Relaxed structures: Pnma NiSi(111) on P42/mnm GeO2(100)

2 cells of NiSi(111) on 6 of GeO2(100), with [10-1] along [01-2]; the film is strained by +4.4% and −4.2% in the plane and +0.5% along its normal. The learned potential PET-MAD placed the film on the substrate, for up to three pairs of terminations. DFT then relaxed up to 6 Å on each side of the interface, with the rest of the substrate held and the rest of the film rigid, and the same atoms of each slab alone.

The strained slab of Pnma NiSi(111) alone (40 Ni and 40 Si atoms), relaxed in r2SCAN+rVV10:
80
Lattice="5.7505 4.3996 0 -5.7505 8.7991 0 0 0 25.6" pbc="T T F"
Ni 1.339 4.956 7.032
Ni -4.412 7.152 7.03
Si -0.818 5.449 7.344
Si -0.817 12.048 7.345
Si 1.925 6.967 7.65
Si -3.827 9.165 7.649
Si -0.026 1.978 7.726
Ni 3.753 5.29 7.725
Ni -1.997 7.489 7.725
Si -0.026 8.58 7.726
Ni -1.882 3.536 8.012
Ni -1.883 10.136 8.012
Si 2.557 3.3 8.094
Si -3.194 5.499 8.094
Ni 0.388 3.88 8.952
Ni 0.387 10.481 8.953
Ni 0.138 6.627 9.161
Ni -5.614 8.827 9.163
Si 3.679 5.035 9.919
Si -2.071 7.235 9.918
Ni 2.452 7.041 10.102
Ni -3.298 9.24 10.102
Si 0.523 1.962 10.315
Si -1.461 3.917 10.253
Si 0.523 8.561 10.315
Si -1.462 10.517 10.253
Ni 2.379 3.205 10.467
Ni -3.372 5.404 10.467
Si 1.148 5.221 10.691
Si -4.602 7.421 10.692
Ni 4.692 3.65 11.438
Ni -1.059 5.85 11.437
Ni 4.434 6.373 11.683
Ni -1.317 8.573 11.683
Si 2.233 6.971 12.408
Si -3.517 9.171 12.408
Ni 1.01 2.396 12.616
Ni 1.01 8.995 12.616
Si 2.855 3.61 12.789
Si -0.905 3.926 12.816
Si -2.896 5.81 12.789
Si -0.905 10.525 12.816
Ni 0.942 5.14 12.989
Ni 0.942 11.739 12.989
Si -0.282 0.564 13.197
Si -0.282 7.163 13.197
Ni 3.273 5.578 13.904
Ni -2.478 7.778 13.904
Ni 3.004 8.3 14.165
Ni -2.747 10.499 14.165
Si 0.806 2.358 14.899
Si 0.806 8.957 14.899
Ni -0.429 4.358 15.102
Ni -0.429 10.957 15.102
Si 3.416 3.64 15.33
Si 1.418 5.624 15.264
Si -2.335 5.84 15.33
Si -4.332 7.823 15.264
Ni 5.255 4.922 15.49
Ni -0.496 7.121 15.49
Si 4.018 6.92 15.679
Si -1.733 9.12 15.679
Ni 1.825 7.564 16.407
Ni -3.926 9.764 16.407
Ni 1.567 3.713 16.63
Ni 1.567 10.312 16.63
Si -0.588 4.323 17.476
Si -0.588 10.922 17.476
Ni 3.84 4.068 17.575
Ni -1.91 6.268 17.575
Si 1.979 5.624 17.831
Si -3.771 7.824 17.831
Si 0.05 0.607 17.938
Ni 3.939 6.746 17.895
Si 0.05 7.206 17.938
Ni -1.811 8.946 17.895
Si 2.75 2.165 18.201
Si 2.75 8.764 18.201
Ni 0.591 2.641 18.537
Ni 0.59 9.24 18.537

The strained slab of Pnma NiSi(111) alone (40 Ni and 40 Si atoms), relaxed in r2SCAN+rVV10:
80
Lattice="5.7505 4.3996 0 -5.7505 8.7991 0 0 0 25.6" pbc="T T F"
Si 0.519 5.4 6.974
Si 0.518 11.999 6.974
Ni -0.479 0.834 7.274
Si 1.417 2.114 7.343
Ni -0.478 7.433 7.274
Si 1.417 8.712 7.342
Si 3.456 6.49 7.503
Si -2.294 8.688 7.504
Ni -0.529 3.488 7.606
Ni -0.53 10.087 7.606
Si 3.891 3.28 7.723
Si -1.858 5.481 7.723
Ni 1.782 4.066 8.47
Ni -3.969 6.266 8.469
Ni 1.559 6.739 8.665
Ni -4.191 8.938 8.665
Si 5.04 5.185 9.483
Si -0.711 7.385 9.483
Ni 3.805 7.231 9.74
Ni -1.945 9.431 9.74
Si -0.092 4.083 9.804
Si -0.092 10.683 9.804
Si 1.871 2.096 9.891
Si 1.871 8.696 9.891
Ni 3.716 3.36 10.08
Ni -2.034 5.56 10.08
Si 2.513 5.369 10.267
Si -3.238 7.569 10.267
Ni 0.313 6.008 11.007
Ni 0.313 12.608 11.007
Ni 0.045 2.133 11.264
Ni 0.045 8.733 11.264
Si 3.59 7.124 11.995
Si -2.16 9.323 11.995
Ni 2.372 2.549 12.204
Ni 2.372 9.148 12.204
Si 4.217 3.763 12.377
Si 0.457 4.079 12.404
Si -1.533 5.963 12.377
Si 0.457 10.678 12.404
Ni 2.304 5.293 12.577
Ni -3.446 7.493 12.577
Si 1.08 7.316 12.785
Si -4.671 9.516 12.785
Ni 4.633 5.73 13.496
Ni -1.117 7.93 13.496
Ni -1.386 4.054 13.757
Ni -1.386 10.654 13.757
Si 2.17 2.49 14.482
Si 2.17 9.09 14.482
Ni 0.935 4.502 14.689
Ni 0.935 11.102 14.689
Si 4.791 3.795 14.92
Si 2.783 5.772 14.869
Si -0.96 5.994 14.92
Si -2.967 7.972 14.869
Ni 0.872 0.677 15.078
Ni 0.872 7.277 15.078
Si -0.387 2.66 15.27
Si -0.387 9.26 15.27
Ni 3.17 7.705 16.03
Ni -2.58 9.905 16.03
Ni 2.935 3.837 16.187
Ni -2.816 6.037 16.187
Si 0.666 4.464 16.976
Si 0.666 11.063 16.976
Ni 5.177 4.29 17.163
Ni -0.574 6.49 17.163
Si 1.32 1.078 17.476
Ni -0.527 2.579 17.505
Si 3.348 5.745 17.451
Si 1.32 7.677 17.476
Si -2.403 7.945 17.451
Ni -0.527 9.178 17.505
Si -1.735 4.602 17.817
Si -1.735 11.202 17.817
Ni 1.909 3.053 18.258
Ni 1.909 9.653 18.258
Ni 1.481 5.727 18.573
Ni -4.27 7.927 18.573

The interface (48 Ge, 40 Ni, 96 O and 40 Si atoms), relaxed in r2SCAN+rVV10:
224
Lattice="5.7505 4.3996 0 -5.7505 8.7991 0 0 0 44.8" pbc="T T F"
O -0.001 1.603 7.207
O -2.876 6.002 7.207
O -0.001 6.002 7.207
O 2.874 6.002 7.207
O -2.876 10.402 7.207
O -0.001 10.402 7.207
Ge 1.437 2.125 8.179
Ge -1.438 6.524 8.179
Ge 1.437 6.524 8.179
Ge 4.312 6.524 8.179
Ge -1.438 10.924 8.179
Ge 1.437 10.924 8.179
O 0 3.203 8.949
O 2.875 3.203 8.949
O -2.875 7.603 8.949
O 0 7.603 8.949
O 2.876 7.603 8.949
O 0 12.002 8.949
O -1.438 5.323 9.563
O 1.438 5.323 9.563
O 4.313 5.323 9.563
O -4.313 9.722 9.563
O -1.438 9.722 9.563
O 1.437 9.722 9.563
Ge 0 0.002 10.377
Ge -2.875 4.402 10.377
Ge 0 4.402 10.377
Ge 2.875 4.402 10.377
Ge -2.875 8.802 10.377
Ge 0 8.802 10.377
O -1.437 3.545 11.222
O 1.438 3.545 11.222
O 4.313 3.545 11.222
O -4.312 7.944 11.222
O -1.437 7.944 11.222
O 1.438 7.944 11.222
O 0 1.345 11.729
O -2.875 5.744 11.729
O 0 5.744 11.729
O 2.875 5.744 11.729
O -2.875 10.144 11.729
O 0 10.144 11.729
Ge -1.438 2.2 12.58
Ge 1.438 2.2 12.58
Ge -4.313 6.599 12.58
Ge -1.438 6.599 12.58
Ge 1.438 6.599 12.58
Ge -1.438 10.999 12.58
O 0 3.056 13.436
O 2.875 3.056 13.436
O -2.875 7.455 13.436
O 0 7.455 13.436
O 2.875 7.455 13.436
O 0 11.855 13.436
O -1.438 5.255 13.924
O 1.438 5.255 13.924
O 4.313 5.255 13.924
O -4.313 9.655 13.924
O -1.438 9.655 13.924
O 1.438 9.655 13.924
Ge 0 0 14.78
Ge -2.875 4.4 14.78
Ge 0 4.4 14.78
Ge 2.875 4.4 14.78
Ge -2.875 8.799 14.78
Ge 0 8.799 14.78
O -1.438 3.544 15.636
O 1.438 3.544 15.636
O 4.313 3.544 15.636
O -4.313 7.943 15.636
O -1.438 7.943 15.636
O 1.438 7.943 15.636
O 0 1.344 16.124
O -2.875 5.744 16.124
O 0 5.744 16.124
O 2.875 5.744 16.124
O -2.875 10.143 16.124
O 0 10.143 16.124
Ge -1.438 2.2 16.98
Ge 1.438 2.2 16.98
Ge -4.313 6.599 16.98
Ge -1.438 6.599 16.98
Ge 1.438 6.599 16.98
Ge -1.438 10.999 16.98
O 0 3.056 17.836
O 2.875 3.056 17.836
O -2.875 7.455 17.836
O 0 7.455 17.836
O 2.875 7.455 17.836
O 0 11.855 17.836
O -1.438 5.255 18.324
O 1.438 5.255 18.324
O 4.313 5.255 18.324
O -4.313 9.655 18.324
O -1.438 9.655 18.324
O 1.438 9.655 18.324
Ge 0 0 19.18
Ge -2.875 4.4 19.18
Ge 0 4.4 19.18
Ge 2.875 4.4 19.18
Ge -2.875 8.799 19.18
Ge 0 8.799 19.18
O -1.44 3.532 20.009
O 1.442 3.537 20.04
O 4.31 3.533 20.043
O 1.436 7.936 20.005
O -4.314 7.956 20.043
O -1.433 7.955 20.034
O -0.018 1.342 20.522
O -0.028 5.738 20.542
O 2.872 5.734 20.518
O 0.033 10.15 20.539
O -2.871 5.745 20.568
O -2.882 10.108 20.575
Ge 1.427 6.592 21.325
Ge -1.443 2.223 21.355
Ge 1.411 2.172 21.391
Ge -4.282 6.657 21.419
Ge -1.464 6.658 21.418
Ge -1.414 10.948 21.386
O 2.863 7.53 22.13
O 2.865 3.028 22.235
O -0.003 3.142 22.18
O 0.036 7.51 22.166
O -0.02 11.913 22.227
O -2.877 7.557 22.284
O 1.432 5.39 22.775
O 4.249 5.387 22.754
O -1.308 9.736 22.826
O -4.461 9.763 22.845
O 1.471 9.809 22.82
O -1.434 5.406 22.862
Ge 2.783 4.341 23.497
Ge 5.64 4.371 23.528
Ge 2.899 8.742 23.492
Ge -0.005 4.348 23.602
Ge 0.117 8.686 23.558
Ge -2.829 8.979 23.789
O -1.452 3.551 24.381
O 1.418 3.745 24.537
O 4.165 3.841 24.519
O 1.569 8.113 24.495
O -1.104 7.932 24.606
O -4.818 8.106 24.837
Ni -1.861 9.285 25.955
Ni -1.436 6.625 26.098
Ni 3.909 7.134 26.058
Ni 4.291 4.371 26.416
Si -4.979 8.133 26.552
Si 0.585 5.955 26.83
Ni 1.802 3.921 27.088
Ni -3.879 6.096 27.13
Si -0.006 2.599 27.226
Si -2.014 4.735 27.176
Si -0.015 9.361 27.192
Si -2.079 11.19 27.165
Ni 1.83 7.869 27.439
Ni -3.891 9.957 27.425
Si 3.063 5.831 27.616
Si -2.65 7.94 27.582
Ni -0.395 0.739 28.427
Ni -0.437 7.408 28.384
Ni -0.208 11.338 28.492
Ni -0.197 4.637 28.629
Si 2.02 4.068 29.32
Si -3.744 6.267 29.343
Ni -2.501 4.272 29.544
Ni -2.491 10.859 29.541
Si 1.424 7.39 29.677
Si -0.575 9.392 29.72
Si -4.309 9.598 29.694
Si -0.578 2.693 29.752
Ni 3.304 5.904 29.906
Ni -2.416 8.105 29.889
Si 4.533 3.867 30.132
Si -1.194 6.086 30.128
Ni 1.001 5.452 30.876
Ni -4.748 7.665 30.852
Ni 1.261 2.742 31.116
Ni 1.256 9.346 31.104
Si -2.293 4.343 31.838
Si -2.294 10.942 31.838
Ni -1.07 2.318 32.046
Ni -1.07 8.918 32.046
Si 0.845 0.788 32.245
Si 2.835 5.504 32.218
Si 0.845 7.388 32.245
Si -2.915 7.703 32.218
Ni 4.748 3.974 32.418
Ni -1.002 6.174 32.418
Si 0.222 4.151 32.627
Si 0.222 10.75 32.627
Ni 2.426 3.536 33.354
Ni -3.324 5.736 33.354
Ni 2.698 7.411 33.611
Ni -3.052 9.611 33.611
Si -0.853 2.341 34.331
Si -0.853 8.941 34.331
Ni 0.356 0.347 34.51
Ni 0.356 6.946 34.51
Si 4.274 3.437 34.693
Si -1.476 5.637 34.693
Si 2.298 5.484 34.805
Si -3.453 7.684 34.805
Ni 0.446 4.211 34.878
Ni 0.446 10.811 34.878
Si 1.679 2.177 35.143
Si 1.679 8.776 35.143
Ni -1.819 3.678 35.92
Ni -1.819 10.277 35.92
Ni 4.191 5.4 36.13
Ni -1.56 7.599 36.13
Si 0.544 6.774 36.848
Si -5.207 8.973 36.848
Ni 1.884 4.812 37.002
Ni -3.866 7.012 37.002
Si 0.08 3.458 37.108
Si 0.08 10.057 37.108
Si 3.801 3.432 37.236
Si -1.95 5.632 37.236
Ni 1.889 2.135 37.369
Ni 1.889 8.735 37.369
Si 2.93 6.732 37.595
Si -2.821 8.932 37.595

The strained slab of Pnma NiSi(111) alone (40 Ni and 40 Si atoms), relaxed in r2SCAN+rVV10:
80
Lattice="5.7505 4.3996 0 -5.7505 8.7991 0 0 0 25.6" pbc="T T F"
Ni 3.792 7.041 7.044
Ni -1.96 9.24 7.045
Ni 4.272 4.471 7.321
Ni -1.479 6.672 7.321
Si 0.628 5.953 7.742
Si -5.123 8.152 7.741
Si -2.064 4.645 8.038
Si -2.064 11.244 8.038
Si -0.041 2.673 8.066
Ni 1.823 3.907 8.113
Ni -3.928 6.107 8.112
Si -0.041 9.271 8.065
Ni 1.792 7.848 8.415
Ni -3.958 10.048 8.415
Si 2.991 5.796 8.635
Si -2.76 7.995 8.636
Ni -0.452 0.783 9.4
Ni -0.451 7.383 9.4
Ni -0.234 4.66 9.54
Ni -0.235 11.26 9.539
Si 1.98 4.045 10.325
Si -3.77 6.245 10.325
Ni -2.519 4.255 10.509
Ni -2.52 10.854 10.509
Si -0.597 2.727 10.696
Si 1.405 7.374 10.66
Si -0.597 9.327 10.695
Si -4.345 9.574 10.66
Ni 3.305 5.883 10.898
Ni -2.446 8.083 10.898
Si 4.532 3.853 11.106
Si -1.219 6.053 11.106
Ni 0.985 5.438 11.851
Ni -4.766 7.638 11.851
Ni 1.239 2.715 12.088
Ni 1.239 9.315 12.088
Si -2.308 4.314 12.817
Si -2.308 10.913 12.817
Ni -1.085 2.29 13.025
Ni -1.085 8.889 13.025
Si 0.83 0.759 13.224
Si 2.82 5.475 13.197
Si 0.83 7.359 13.224
Si -2.93 7.675 13.197
Ni 4.733 3.945 13.397
Ni -1.017 6.145 13.397
Si 0.207 4.122 13.605
Si 0.207 10.721 13.605
Ni 2.411 3.507 14.333
Ni -3.339 5.707 14.333
Ni 2.683 7.382 14.589
Ni -3.067 9.582 14.589
Si -0.868 2.313 15.309
Si -0.868 8.912 15.309
Ni 0.341 0.318 15.489
Ni 0.341 6.917 15.489
Si 4.259 3.408 15.671
Si -1.491 5.608 15.671
Si 2.283 5.455 15.784
Si -3.468 7.655 15.784
Ni 0.431 4.183 15.857
Ni 0.431 10.782 15.857
Si 1.664 2.148 16.122
Si 1.664 8.748 16.122
Ni -1.834 3.649 16.898
Ni -1.834 10.249 16.898
Ni 4.176 5.371 17.109
Ni -1.575 7.571 17.109
Si 0.529 6.745 17.826
Si -5.222 8.945 17.826
Ni 1.869 4.783 17.981
Ni -3.881 6.983 17.981
Si 0.065 3.429 18.087
Si 0.065 10.028 18.087
Si 3.786 3.403 18.215
Si -1.965 5.603 18.215
Ni 1.875 2.107 18.348
Ni 1.875 8.706 18.348
Si 2.915 6.703 18.573
Si -2.835 8.903 18.573
